Relaxed structures from a DFT study of the aqueous cleavage of the Si-N bond of Si(NH2)3-N(CH3)2 (a cluster model of SiCN) by HF2⁻; 3 further explicit waters

They can include metastable forms and fragments. Learned potentials proposed many of the starting structures.

The reactants' complex (2 C, 2 F, 19 H, 4 N, 3 O and 1 Si atoms, charge -1, singlet), relaxed in B3LYP-D4 in a continuum of water:
31
pbc="F F F"
C 2.008 1.487 1.174
N 1.469 0.521 0.176
C 2.499 0.192 -0.849
Si -0.15 1.054 -0.585
N -0.593 -0.17 -1.693
N 0.02 2.507 -1.432
N -1.115 1.266 0.79
F -2.85 -2.307 0.76
F 1.02 -1.708 1.461
O -0.517 -2.928 -0.33
O -3.458 -0.683 -1.195
O -1.321 -1.231 2.627
H 1.273 1.638 1.97
H 2.937 1.082 1.598
H 2.221 2.446 0.682
H 2.116 -0.589 -1.517
H 2.741 1.09 -1.433
H 3.404 -0.17 -0.344
H -0.298 -0.079 -2.665
H -0.505 -1.148 -1.39
H 0.181 3.389 -0.953
H 0.335 2.538 -2.399
H -1.164 0.531 1.502
H -2.036 1.681 0.656
H -2.561 -0.401 -1.478
H -1.412 -2.745 0.055
H 0.107 -2.525 0.323
H -3.27 -1.302 -0.436
H 1.277 -0.389 0.708
H -1.937 -1.632 1.96
H -0.421 -1.415 2.258

The products' complex (2 C, 2 F, 19 H, 4 N, 3 O and 1 Si atoms, charge -1, singlet), relaxed in B3LYP-D4 in a continuum of water:
31
pbc="F F F"
C -3.43 0.337 0.213
N -2.123 0.772 -0.268
C -2.053 0.917 -1.717
Si 0.959 -1.932 0.107
N 2.597 -2.276 0.491
N 0.969 -1.287 -1.476
N 0.156 -0.886 1.17
F 0.07 -3.303 0.205
F 1.451 1.721 1.423
O -0.948 2.856 1.119
O 1.805 1.522 -1.191
O 3.626 0.236 1.666
H -3.395 0.189 1.303
H -3.77 -0.609 -0.255
H -4.188 1.108 -0.003
H -2.749 1.704 -2.052
H -2.315 -0.016 -2.258
H -1.036 1.214 -2.013
H 3.207 -2.609 -0.256
H 2.779 -2.818 1.336
H 1.601 -1.693 -2.166
H 0.07 -1.084 -1.914
H -0.353 -1.258 1.969
H -0.05 2.469 1.263
H -1.413 0.102 0.046
H 0.567 0.034 1.372
H -1.432 2.145 0.602
H 1.676 1.639 -0.215
H 1.56 0.582 -1.342
H 2.827 0.822 1.608
H 3.339 -0.597 1.23

An intermediate (2 C, 2 F, 19 H, 4 N, 3 O and 1 Si atoms, charge -1, singlet), relaxed in B3LYP-D4 in a continuum of water:
31
pbc="F F F"
C -1.413 -1.684 0.992
N -0.322 -1.184 0.124
C 0.404 -2.337 -0.461
Si -0.831 0.279 -1.253
N -1.614 -0.923 -2.214
N -1.677 1.16 0.019
N 0.876 0.672 -1.385
F -1.183 1.5 -2.431
F 1.443 -0.296 2.075
O 3.501 1.015 1.182
O -0.028 1.868 2.179
O 1.591 2.929 0.128
H -1.775 -0.882 1.647
H -2.246 -2.061 0.382
H -1.045 -2.502 1.63
H 0.886 -2.921 0.338
H -0.296 -2.992 -0.997
H 1.171 -1.994 -1.165
H -2.202 -0.626 -2.987
H -1.879 -1.843 -1.881
H -2.125 2.005 -0.334
H -2.385 0.645 0.539
H 1.157 0.996 -2.31
H 1.585 0.03 -1.042
H 0.543 1.053 2.224
H 3.035 1.776 0.779
H 2.745 0.466 1.536
H -0.647 1.655 1.426
H 0.354 -0.732 0.775
H 1.065 2.759 0.941
H 1.31 2.17 -0.457
